Relaxed structures: Tc on amorphous HfSiO4

The learned potential PET-MAD made the oxide and the electrode by melting and quenching. DFT then relaxed the atoms toward forces of 0.1 eV/Å.

A periodic stack of oxide and electrode (Hf19O76Si19Tc85), relaxed in r2SCAN:
199
Lattice="10.5 0 0 0 10.5 0 0 0 27.3534" pbc="T T T"
O 8.95 6.939 0.031
O 4.678 2.261 0.202
O 3.283 10.405 0.342
Hf 7.119 5.657 0.398
O 0.788 8.768 0.449
O 3.386 7.567 0.664
O 8.748 2.057 0.845
O 7.995 9.572 1.23
O 3.129 3.899 1.446
Si 4.663 3.228 1.478
O 5.773 4.427 1.505
Hf 10.156 6.013 1.656
O 1.766 5.894 1.889
O 8.488 4.929 1.974
Si 0.715 8.96 2.05
Hf 8.826 0.776 2.221
O 6.757 6.844 2.194
O 0.449 3.752 2.342
Si 3.577 7.96 2.284
Si 1.923 4.383 2.477
O 4.801 8.995 2.46
O 10.073 7.885 2.581
O 0.174 10.411 2.588
O 2.155 8.643 2.692
Hf 6.716 8.812 2.668
O 4.881 2.385 2.829
O 3.982 6.565 3.032
O 6.935 0.628 3.107
Hf 6.509 5.266 3.55
O 9.419 1.784 3.833
Si 6.139 1.92 3.784
O 7.152 3.24 3.752
Hf 9.343 3.919 3.817
O 10.366 5.748 3.777
O 2.525 4.35 3.975
O 7.665 8.337 4.276
O 8.127 5.509 4.639
Hf 9.342 7.357 4.691
Hf 0.478 0.699 4.836
O 2.414 0.795 4.883
O 3.407 8.203 4.927
Hf 3.574 6.236 5.001
O 5.323 5.388 5.07
O 10.3 9.275 5.135
O 5.49 1.577 5.204
O 0.313 3.297 5.18
Si 1.716 4.019 5.426
O 1.813 5.54 5.979
O 2.821 3.09 6.113
Hf 3.816 1.257 6.228
Si 3.21 8.532 6.499
O 9.644 7.535 6.654
O 0.388 0.431 6.785
O 1.639 8.584 6.832
Si 0.043 9.106 6.93
O 4.081 9.84 6.901
O 3.867 7.091 7.029
Tc 1.46 5.625 8.115
Tc 2.652 3.207 8.186
Tc 5.508 5.974 8.163
Tc 8.769 7.496 8.639
Tc 1.24 0.652 8.722
Tc 4.765 3.786 8.944
Tc 5.024 9.668 8.948
Tc 7.623 4.489 9.092
Tc 7.391 10.155 9.147
Tc 3.565 7.325 9.291
Tc 10.271 4.527 9.391
Tc 3.659 1.174 9.545
Tc 9.259 1.858 9.51
Tc 6.509 2.14 9.463
Tc 9.91 9.489 9.464
Tc 6.492 7.56 9.629
Tc 0.723 7.217 9.74
Tc 1.204 2.591 10.119
Tc 2.192 9.454 10.242
Tc 2.398 4.938 10.29
Tc 4.806 5.669 10.786
Tc 8.748 6.212 10.797
Tc 5.672 0.405 11.237
Tc 7.092 4.001 11.291
Tc 7.992 9.017 11.325
Tc 4.574 3.027 11.354
Tc 0.391 0.57 11.523
Tc 8.15 1.246 11.524
Tc 4.796 8.558 11.458
Tc 2.666 7.122 11.732
Tc 0.453 5.583 11.871
Tc 0.203 8.467 11.948
Tc 3.007 1.014 11.963
Tc 9.664 3.265 11.98
Tc 6.672 6.698 12.204
Tc 1.776 3.188 12.449
Tc 6.347 2.087 13.146
Tc 2.351 9.412 13.119
Tc 5.5 4.755 13.33
Tc 9.004 7.397 13.335
Tc 2.964 5.135 13.419
Tc 8.314 4.833 13.455
Tc 6.746 8.888 13.505
Tc 9.171 10.234 13.474
Tc 4.75 10.421 13.746
Tc 4.357 7.381 13.839
Tc 3.881 2.519 13.901
Tc 1.353 6.974 14.018
Tc 0.909 1.335 14.085
Tc 8.833 2.347 14.379
Tc 0.352 4.25 14.354
Tc 0.423 9.165 14.944
Tc 7.179 0.449 15.087
Tc 6.431 3.441 15.249
Tc 6.78 6.519 15.165
Tc 2.706 0.357 15.408
Tc 9.706 6.468 15.516
Tc 4.34 5.346 15.689
Tc 2.887 8.139 15.846
Tc 2.666 3.268 15.908
Tc 8.27 8.59 15.87
Tc 5.522 8.972 15.867
Tc 9.646 0.57 16.069
Tc 4.995 1.492 16.146
Tc 1.761 5.638 16.159
Tc 8.517 4.52 16.29
Tc 0.199 2.94 16.432
Tc 7.687 2.041 17.249
Tc 0.162 7.883 17.331
Tc 5.16 7.006 17.364
Tc 6.007 4.222 17.503
Tc 1.347 10.078 17.453
Tc 7.116 10.12 17.642
Tc 7.958 6.678 17.704
Tc 2.792 1.628 17.845
Tc 4.209 9.722 17.766
Tc 0.015 5.26 17.935
Tc 3.476 5.013 17.988
Tc 2.692 7.585 18.122
Tc 5.457 1.372 18.534
Tc 9.886 1.511 18.522
Tc 9.32 9.543 18.58
Tc 8.605 3.744 18.737
Tc 1.087 3.258 18.8
Tc 3.929 2.97 19.454
Hf 6.148 5.565 19.852
O 7.699 6.943 19.903
O 4.114 5.057 20.06
O 7.567 4.172 20.557
O 9.095 9.132 20.683
Si 8.582 7.628 21.085
Hf 9.811 0.5 21.439
O 9.874 6.748 21.498
O 1.012 1.462 21.642
O 8.48 1.87 21.729
O 3.281 2.964 21.651
O 5.423 6.218 21.8
Si 8.215 3.454 21.874
Hf 3.403 4.98 21.911
O 1.518 5.372 21.93
O 9.635 4.167 22.172
Si 2.375 1.792 22.416
Si 10.472 5.53 22.367
O 7.613 7.649 22.384
O 3.206 0.441 22.657
O 5.25 8.745 22.742
Si 6.062 7.362 22.771
O 7.152 3.688 23.091
O 5.847 1.377 23.193
O 9.922 10.27 23.338
Hf 4.722 10.386 23.722
O 3.814 5.41 23.785
O 2.074 2.491 23.867
O 10.39 5.819 23.968
Si 6.38 2.622 24.053
O 6.101 6.902 24.358
O 5.157 3.419 24.802
Si 10.241 9.907 24.855
Si 4.166 4.632 25.117
O 7.385 2.065 25.177
O 9.653 8.357 25.244
O 1.313 9.869 25.22
O 4.251 0.753 25.439
Si 1.675 2.868 25.369
O 6.741 9.322 25.374
O 0.092 3.042 25.51
Si 5.76 7.995 25.51
O 4.244 8.545 25.452
O 2.6 4.229 25.694
Hf 10.406 6.512 25.741
O 1.835 7.039 25.912
O 9.302 0.152 26.019
Hf 8.838 2.606 26.308
O 4.538 5.454 26.476
Hf 2.507 8.981 26.545
O 2.198 1.918 26.558
O 8.049 4.429 26.554
Hf 8.228 8.921 26.658
Si 3.644 1.212 26.833
O 6.487 7.441 26.886
O 0.531 5.307 27.233
Hf 2.626 5.787 27.299

A periodic stack of oxide and electrode (Hf19O76Si19Tc85), relaxed in r2SCAN:
199
Lattice="10.5 0 0 0 10.5 0 0 0 26.5573" pbc="T T T"
Si 5.741 5.699 0.059
Si 5.997 2.675 0.297
Si 2.116 8.796 0.26
O 7.074 6.57 0.426
O 4.382 2.643 0.498
O 5.856 9.618 0.634
Si 9.549 9.683 0.615
Si 2.879 3.166 0.839
O 2.441 7.284 0.773
O 8.748 8.281 0.838
O 0.693 9.441 0.857
O 3.157 9.827 0.989
O 9.677 5.467 1.184
O 2.786 4.723 1.34
O 4.883 6.169 1.395
O 6.94 2.318 1.541
O 9.422 0.351 1.721
Si 3.26 6.24 1.717
Si 4.599 9.922 1.71
Hf 6.834 7.972 1.902
O 2.448 2.302 2.205
O 10.398 2.649 2.217
O 4.702 0.71 2.623
O 4.903 8.564 2.585
Hf 0.84 0.668 2.73
Hf 8.488 1.989 2.717
Hf 10.23 4.567 2.818
O 7.79 9.174 3.13
O 3.044 6.693 3.249
O 6.611 6.868 3.638
O 8.63 3.75 3.711
O 1.684 9.724 3.683
Si 2.476 2.878 3.801
O 1.683 4.279 3.885
O 7.212 1.081 4.026
O 9.799 0.781 4.096
O 0.103 6.075 4.203
O 3.983 3.087 4.321
Si 7.304 9.982 4.415
Hf 5.138 1.354 4.526
O 1.676 1.645 4.455
Hf 4.67 7.853 4.538
O 5.742 9.748 4.768
O 4.338 5.946 5.185
Hf 2.262 5.986 5.156
Si 7.107 6.593 5.187
O 8.612 7.072 5.543
O 6.801 5.073 5.564
O 2.989 8.211 5.58
Hf 2.187 10.178 5.596
Si 9.564 0.44 5.683
O 3.836 0.657 5.743
Si 9.958 6.197 5.694
O 8.294 9.906 5.688
O 6.089 2.665 5.76
O 6.173 7.644 5.994
Hf 7.982 3.435 6.201
Hf 4.849 4.285 6.296
O 9.559 4.755 6.307
O 9.249 1.848 6.389
O 0.763 6.815 6.435
O 0.308 10.193 6.353
O 2.729 4.646 6.606
Tc 2.665 8.193 7.745
Tc 6.662 8.505 7.864
Tc 6.804 2.868 8.543
Tc 9.446 4.594 8.522
Tc 3.605 5.692 8.461
Tc 8.576 7.14 8.524
Tc 9.345 2.059 8.641
Tc 1.635 4.121 8.637
Tc 0.712 6.933 8.649
Tc 0.502 9.822 8.611
Tc 4.206 2.528 8.734
Tc 5.715 0.294 8.765
Tc 6.127 5.312 8.792
Tc 8.277 10.212 8.825
Tc 3.221 10.338 8.944
Tc 1.551 1.649 9.075
Tc 4.674 8.009 9.07
Tc 9.582 8.716 10.38
Tc 7.15 7.015 10.482
Tc 7.385 1.535 10.644
Tc 2.053 5.626 10.567
Tc 9.729 6.061 10.618
Tc 1.818 8.294 10.574
Tc 10.14 0.902 10.743
Tc 5.304 3.803 10.69
Tc 0.102 3.597 10.831
Tc 7.97 4.182 10.762
Tc 6.636 9.457 10.813
Tc 4.824 1.261 10.924
Tc 2.76 2.944 10.936
Tc 4.651 6.388 11.066
Tc 2.353 0.35 11.377
Tc 4.151 9.027 11.382
Tc 8.5 10.391 12.343
Tc 0.646 7.12 12.526
Tc 6.717 5.52 12.562
Tc 8.439 7.623 12.626
Tc 0.478 9.713 12.672
Tc 0.968 1.939 12.794
Tc 8.876 2.57 12.77
Tc 6.242 2.741 12.815
Tc 4.092 4.376 12.829
Tc 1.591 4.505 12.844
Tc 9.467 5.127 12.992
Tc 3.168 6.945 12.986
Tc 5.891 0.048 13.13
Tc 3.757 1.706 13.229
Tc 5.748 7.863 13.246
Tc 3.602 9.584 13.818
Tc 9.713 0.787 14.595
Tc 7.633 4.089 14.61
Tc 8.027 9.379 14.639
Tc 1.523 8.474 14.709
Tc 10.383 3.357 14.828
Tc 4.957 5.654 14.783
Tc 9.761 7.53 14.76
Tc 1.784 0.656 14.867
Tc 7.146 1.414 14.979
Tc 2.588 3.173 14.967
Tc 1.427 5.777 15.025
Tc 7.191 6.726 15.098
Tc 5.226 3.202 15.273
Tc 3.718 7.643 15.621
Tc 5.817 9.26 15.739
Tc 4.352 0.816 15.756
Tc 9.399 5.507 16.034
Tc 0.106 9.397 16.615
Tc 8.796 2.887 16.709
Tc 0.524 1.492 16.878
Tc 3.48 5.039 16.883
Tc 8.329 0.293 16.964
Tc 6.679 4.655 17.041
Tc 8.283 8.094 17.04
Tc 0.98 4.219 17.096
Tc 1.449 7.177 17.105
Tc 2.734 9.917 17.097
Tc 6.198 1.827 17.334
Tc 3 2.46 17.305
Tc 5.635 6.949 17.301
Tc 6.077 9.568 18.103
Tc 3.503 7.95 18.205
Tc 8.771 5.061 18.282
Tc 5.112 3.597 18.551
Tc 4.437 0.727 18.722
Tc 7.27 7.44 18.992
Hf 10.132 1.874 19.381
O 8.736 3.343 19.726
O 8.793 6.369 19.998
O 9.211 0.306 20.248
O 6.071 3.697 20.592
O 1.021 2.058 20.744
O 4.889 1.17 20.849
Si 7.657 3.531 20.939
O 3.199 3.597 21.095
O 6.823 9.97 21.239
Si 8.155 0.388 21.419
Si 8.896 6.176 21.603
O 7.808 2.022 21.681
Si 2.022 2.729 21.809
Si 5.375 10.489 21.849
O 8.333 4.658 21.885
Hf 4.764 2.962 22.165
O 10.359 6.385 22.245
O 7.867 7.28 22.257
O 4.173 9.559 22.343
O 2.975 1.638 22.67
O 1.143 3.538 22.909
O 1.069 8.972 22.945
O 8.69 0.203 22.968
O 5.521 6.412 23.051
O 5.927 0.774 23.253
O 6.45 3.476 23.272
O 4.049 4.196 23.612
O 2.868 6.516 23.63
Si 6.912 7.084 23.569
Hf 2.651 10.246 23.591
Hf 0.976 7.014 23.731
Hf 7.582 2.144 23.879
Si 4.269 5.756 23.877
Hf 10.139 9.909 24.103
O 0.972 0.81 24.275
O 6.581 8.524 24.293
O 7.767 6.161 24.602
O 9.202 2.852 24.719
Hf 0.555 3.434 24.738
O 10.007 7.939 24.92
O 0.207 5.429 25.031
O 4.017 10.417 25.033
Hf 5.852 10.16 25.12
O 2.026 8.797 25.226
O 4.732 6.062 25.438
O 6.47 1.647 25.641
O 9.087 10.321 25.773
Hf 9.1 6.494 26.047
O 1.835 2.946 26.219
O 6.306 4.206 26.461

A periodic stack of oxide and electrode (Hf19O76Si19Tc85), relaxed in r2SCAN:
199
Lattice="10.5 0 0 0 10.5 0 0 0 26.2625" pbc="T T T"
O 7.461 3.438 0.072
Si 1.09 7.41 0.117
O 8.271 8.3 0.173
O 5.469 1.337 0.301
Hf 5.484 3.406 0.491
O 3.13 0.12 0.639
O 9.287 0.533 0.622
O 5.425 9.403 0.748
O 3.738 4.575 0.941
O 0.928 8.809 0.898
Si 4.621 0.238 1.203
O 1.679 6.422 1.272
Si 4.856 7.979 1.292
Hf 1.25 0.387 1.353
O 8.415 6.133 1.397
O 10.207 4.077 1.479
Hf 1.65 4.098 1.61
O 1.804 2.16 1.821
O 6.074 7.294 2.057
Si 8.823 0.703 2.219
O 3.564 8.22 2.176
O 6.104 4.045 2.303
Hf 8.489 4.14 2.343
Hf 7.848 7.987 2.399
O 7.815 9.968 2.462
O 8.277 2.162 2.565
O 4.73 0.608 2.74
O 10.273 0.431 2.944
Hf 1.767 7.861 2.914
O 10.178 7.899 3.257
O 1.993 9.899 3.358
O 1.832 4.371 3.584
O 4.421 5.704 3.703
Si 5.406 4.386 3.789
O 9.218 4.809 4.031
O 4.695 3.079 4.395
O 7.888 7.841 4.365
O 4.913 8.395 4.438
Hf 4.321 10.224 4.428
O 2.569 7.258 4.599
O 6.655 4.903 4.651
Si 4.178 6.961 4.712
Si 9.448 8.003 4.728
Hf 0.861 0.343 4.839
O 0.77 2.245 4.755
Si 1.487 3.678 4.996
O 9.878 9.437 5.397
O 2.831 0.498 5.613
O 5.573 0.722 5.58
Si 9.595 5.208 5.55
O 9.882 6.81 5.698
O 0.508 4.559 5.929
O 2.71 3.482 6.078
O 4.853 6.604 6.158
Hf 4.37 2.304 6.278
Hf 6.518 5.403 6.604
O 8.477 4.821 6.653
O 5.502 3.772 6.922
Tc 6.559 0.429 7.441
Tc 9.708 9.505 7.489
Tc 2.575 10.229 7.608
Tc 5.262 7.991 7.744
Tc 2.388 3.759 8.142
Tc 0.529 0.702 8.564
Tc 0.994 8.374 8.572
Tc 7.482 9.154 8.732
Tc 4.711 10.439 8.822
Tc 8.539 1.161 8.853
Tc 8.429 4.593 8.909
Tc 0.224 3.093 9.035
Tc 5.28 3.987 8.979
Tc 9.096 7.143 8.968
Tc 0.912 5.868 9.057
Tc 6.454 6.448 9.179
Tc 3.44 7.877 9.227
Tc 3.016 1.878 9.411
Tc 6.201 1.948 9.715
Tc 3.411 5.485 9.769
Tc 2.026 9.913 10.456
Tc 5.632 8.736 10.562
Tc 9.922 9.183 10.641
Tc 8.655 2.731 10.805
Tc 1.855 3.776 10.927
Tc 9.801 5.158 10.895
Tc 0.172 1.216 11.053
Tc 6.826 4.571 11.118
Tc 1.217 7.306 11.104
Tc 7.805 7.529 11.135
Tc 7.623 10.403 11.077
Tc 4.63 0.532 11.357
Tc 4.407 3.399 11.474
Tc 5.113 6.424 11.565
Tc 3.422 8.424 11.879
Tc 2.397 1.447 12.185
Tc 2.882 5.724 12.409
Tc 6.628 2.069 12.455
Tc 0.222 3.371 12.816
Tc 9.912 6.917 12.812
Tc 0.614 9.734 12.977
Tc 8.586 9.129 13.135
Tc 5.963 9.539 13.135
Tc 9.115 1.355 13.152
Tc 8.371 4.233 13.174
Tc 7.058 6.568 13.257
Tc 5.407 4.451 13.646
Tc 2.783 3.527 13.752
Tc 3.255 10.008 13.762
Tc 4.659 1.62 14.005
Tc 1.912 7.566 13.983
Tc 4.712 7.52 14.084
Tc 1.353 1.498 14.585
Tc 0.633 5.286 14.571
Tc 7.189 0.484 14.849
Tc 7.166 2.99 14.971
Tc 3.269 5.555 15.158
Tc 8.549 5.763 15.167
Tc 9.737 10.493 15.228
Tc 9.975 7.9 15.263
Tc 7.207 8.233 15.322
Tc 9.879 3.059 15.43
Tc 4.913 9.808 15.713
Tc 1.783 9.487 15.774
Tc 4.678 3.458 16.011
Tc 5.884 6.045 15.977
Tc 1.812 3.712 16.363
Tc 3.279 1.215 16.535
Tc 3.712 7.646 16.67
Tc 1.332 6.98 16.851
Tc 0.73 1.106 17.025
Tc 8.682 1.595 17.121
Tc 6.057 1.666 17.079
Tc 7.281 4.392 17.142
Tc 10.053 5.109 17.203
Tc 7.655 9.845 17.269
Tc 8.301 7.056 17.396
Tc 3.992 5.202 17.537
Tc 10.045 9.26 17.492
Tc 5.858 8.085 17.674
Tc 2.857 9.475 17.991
Tc 10.251 3.115 18.326
Tc 5.141 10.425 18.348
Si 2.599 2.685 18.359
Tc 0.014 7.153 18.718
Tc 7.506 2.806 18.834
O 3.651 3.581 19.353
O 1.474 2.072 19.516
O 4.471 0.882 20.182
O 2.706 9.118 20.304
O 1.038 6.848 20.692
O 6.708 2.823 20.757
Hf 4.671 2.784 20.859
O 3.668 6.655 20.851
Si 2.432 7.702 21
O 0.824 4.143 21.128
Hf 0.874 2.13 21.428
Si 0.553 5.585 21.72
O 6.168 5.778 21.748
Hf 3.581 10.463 21.707
O 9.474 1.926 21.761
O 3.051 2.144 22.012
Si 4.615 5.977 22.005
O 5.129 9.26 22.12
O 7.557 10.367 22.059
O 1.377 0.156 22.197
O 4.098 4.421 22.241
O 9.542 5.864 22.151
Hf 7.606 1.825 22.265
O 2.208 8.125 22.626
O 5.452 1.529 22.721
Si 6.626 9.242 22.749
O 7.401 7.85 22.878
O 1.618 5.707 22.994
Hf 7.761 5.911 22.973
O 4.198 6.822 23.332
O 1.127 2.66 23.49
O 7.7 3.728 23.516
Hf 2.906 3.628 23.753
Si 2.599 6.835 23.774
O 3.373 10.445 23.903
Hf 1.347 9.854 23.955
O 9.888 9.568 24.29
O 6.477 9.768 24.364
Hf 5.022 0.831 24.487
O 7.714 1.463 24.53
O 4.225 2.696 24.855
Si 8.128 3.017 24.929
O 2.944 5.527 24.886
O 7.97 6.034 24.937
O 1.926 7.832 24.971
Si 0.685 2.477 25.052
O 9.703 3.017 25.175
Hf 8.383 10.046 25.349
O 1.003 0.907 25.421
O 5.487 4.93 25.466
O 1.722 3.502 25.706
O 10.276 6.725 25.78
Si 4.145 5.616 25.994
Si 8.7 6.72 26.156
O 4.369 7.166 26.253

A periodic stack of oxide and electrode (Hf19O76Si19Tc85), relaxed in r2SCAN:
199
Lattice="10.5 0 0 0 10.5 0 0 0 27.4131" pbc="T T T"
O 8.312 3.024 0.021
Si 7.609 8.447 0.153
O 7.323 10.049 0.398
O 0.846 2.631 0.485
Hf 6.544 3.631 0.582
O 0.279 10.355 0.801
O 4.514 6.901 0.996
O 3.142 1.226 1.094
Hf 9.652 3.897 1.111
O 1.57 7.379 1.263
O 6.019 1.733 1.544
O 7.475 7.572 1.478
Si 6.475 0.156 1.63
O 4.641 3.969 1.843
Hf 3.628 8.526 1.846
O 5.081 9.863 1.846
Hf 1.086 1.247 1.93
O 7.774 4.604 1.896
O 10.096 5.793 2.245
O 9.865 2.369 2.571
Si 0.847 6.776 2.606
Hf 4.194 2.134 2.75
O 2.169 9.72 2.699
Hf 8.064 6.339 2.934
O 7.394 0.025 2.974
O 2.253 2.547 3.188
O 0.102 8.139 3.244
Hf 4.34 5.438 3.308
O 6.155 6.029 3.616
O 2.016 6.18 3.587
O 4.199 7.709 3.578
Si 1.045 9.378 3.834
O 0.477 0.432 3.925
O 7.558 8.08 4.145
O 4.917 3.469 4.248
Hf 9.189 1.692 4.396
Si 7.47 9.682 4.382
O 3.847 1.015 4.472
O 7.362 2.398 4.639
O 8.656 5.445 4.646
O 8.684 10.398 5.128
Hf 2.053 1.979 5.235
Hf 5.689 7.526 5.155
O 1.644 8.841 5.193
O 6.046 9.667 5.197
O 4.198 5.94 5.304
Si 6.045 3.012 5.371
O 0.032 2.566 5.585
Hf 2.571 7.131 5.638
Si 7.875 5.3 6.029
O 6.559 4.357 6.084
O 2.368 3.638 6.223
O 4.114 8.454 6.237
Hf 4.431 0.073 6.344
O 5.394 1.972 6.443
O 7.169 6.734 6.477
O 1.139 6.14 6.635
O 2.545 0.816 6.78
Hf 0.473 4.274 6.908
O 8.986 4.737 7.057
Tc 3.298 4.062 8.186
Tc 3.992 7.936 8.304
Tc 6.269 6.259 8.406
Tc 4.661 2.095 8.54
Tc 1.883 6.684 8.545
Tc 8.343 7.598 8.683
Tc 7.586 9.907 8.818
Tc 10.011 0.118 8.916
Tc 1.872 1.429 8.852
Tc 8.584 4.587 9.142
Tc 7.554 1.823 9.206
Tc 5.152 10.253 9.152
Tc 1.046 4.069 9.518
Tc 6.028 4.053 9.531
Tc 1.37 8.861 9.468
Tc 4.215 5.889 9.797
Tc 9.864 2.275 10.04
Tc 10.131 6.867 10.09
Tc 6.059 8.053 10.118
Tc 3.128 0.572 10.649
Tc 3.312 3.466 10.667
Tc 3.472 8.441 10.824
Tc 9.339 9.26 10.822
Tc 7.457 6.012 10.881
Tc 5.401 1.823 10.997
Tc 2.016 5.886 11.159
Tc 7.319 0.302 11.305
Tc 0.769 0.295 11.372
Tc 7.678 3.316 11.437
Tc 9.83 4.753 11.391
Tc 1.045 8.204 12.006
Tc 5.407 4.236 12.146
Tc 1.214 3.128 12.185
Tc 5.012 6.783 12.237
Tc 5.135 9.829 12.283
Tc 7.233 8.281 12.438
Tc 9.233 1.551 12.465
Tc 9.383 6.969 12.768
Tc 3.688 1.855 12.927
Tc 3.175 4.538 13.239
Tc 2.671 9.899 13.279
Tc 0.882 5.591 13.451
Tc 7.284 5.617 13.527
Tc 9.753 9.674 13.537
Tc 2.975 7.254 13.602
Tc 0.974 1.253 13.725
Tc 6.771 2.429 13.659
Tc 9.221 3.868 13.741
Tc 7.351 10.45 14.056
Tc 5.524 8.174 14.445
Tc 4.856 0.317 14.689
Tc 5.045 5.66 14.805
Tc 0.608 7.765 14.866
Tc 8.267 7.968 14.931
Tc 4.475 3.156 14.981
Tc 1.231 3.549 15.066
Tc 9.325 1.75 15.235
Tc 2.676 1.188 15.607
Tc 9.732 5.59 15.581
Tc 3.111 8.917 15.694
Tc 7.287 4.066 15.764
Tc 2.364 5.956 15.796
Tc 0.564 10.103 15.794
Tc 6.71 1.577 16.18
Tc 6.866 6.695 16.436
Tc 8.454 10.069 16.397
Tc 5.856 9.493 16.762
Tc 4.456 7.174 16.952
Tc 2.763 3.593 17.144
Tc 0.831 1.848 17.336
Tc 5.103 4.486 17.295
Tc 9.424 7.58 17.288
Tc 9.015 2.608 17.449
Tc 4.596 1.643 17.462
Tc 0.407 4.767 17.49
Tc 1.431 7.82 17.493
Tc 2.453 10.149 17.869
Tc 8.406 5.26 17.985
Tc 10.201 10.262 18.09
Tc 2.844 5.905 18.325
Tc 7.313 0.511 18.401
Tc 6.66 3.128 18.482
Tc 7.206 8.323 18.502
Tc 6.188 5.986 18.941
Tc 4.526 10.321 18.887
O 10.222 3.626 20.238
Si 8.751 4.426 20.284
O 7.539 3.233 20.567
O 6.632 8.829 20.705
O 6.092 5.943 20.862
O 2.145 2.633 20.951
O 4.529 0.005 21.158
Si 0.887 3.579 21.343
O 5.085 2.81 21.447
O 7.01 0.926 21.484
Si 6.085 10.11 21.538
Si 6.657 2.508 21.713
O 1.385 5.103 21.696
O 8.756 4.998 21.85
Hf 3.591 1.722 21.91
Hf 6.47 7.324 22.13
O 0.222 2.942 22.693
O 1.261 7.642 22.655
Si 1.263 6.06 23.006
O 6.168 9.43 23.044
O 8.117 7.092 23.159
O 6.911 2.857 23.266
Si 8.802 5.635 23.336
O 4.956 6.947 23.327
O 1.22 0.621 23.353
O 2.695 2.684 23.627
O 4.618 1.08 23.78
Si 1.105 2.191 23.811
O 10.363 5.712 23.801
Hf 1.57 9.207 23.809
O 2.588 5.767 23.932
O 4.964 4.483 24.191
Si 4.154 5.954 24.291
O 3.443 9.084 24.302
O 7.784 4.886 24.438
Si 6.521 3.867 24.481
Hf 5.08 9.895 24.693
O 0.542 2.696 25.23
Hf 3.945 2.475 25.287
O 0.79 8.79 25.451
O 6.013 3.006 25.803
O 4.256 6.529 25.801
O 2.567 1.096 25.915
O 2.747 3.732 26.265
O 4.845 0.484 26.447
Si 1.151 3.51 26.523
O 6.292 8.004 26.588
O 0.207 4.743 26.981
Si 5.327 6.674 27.013
O 9.113 8.252 27.036
Si 3.326 0.348 27.126
O 6.232 5.364 27.089
Hf 0.53 8.661 27.366
O 2.869 9.329 27.408
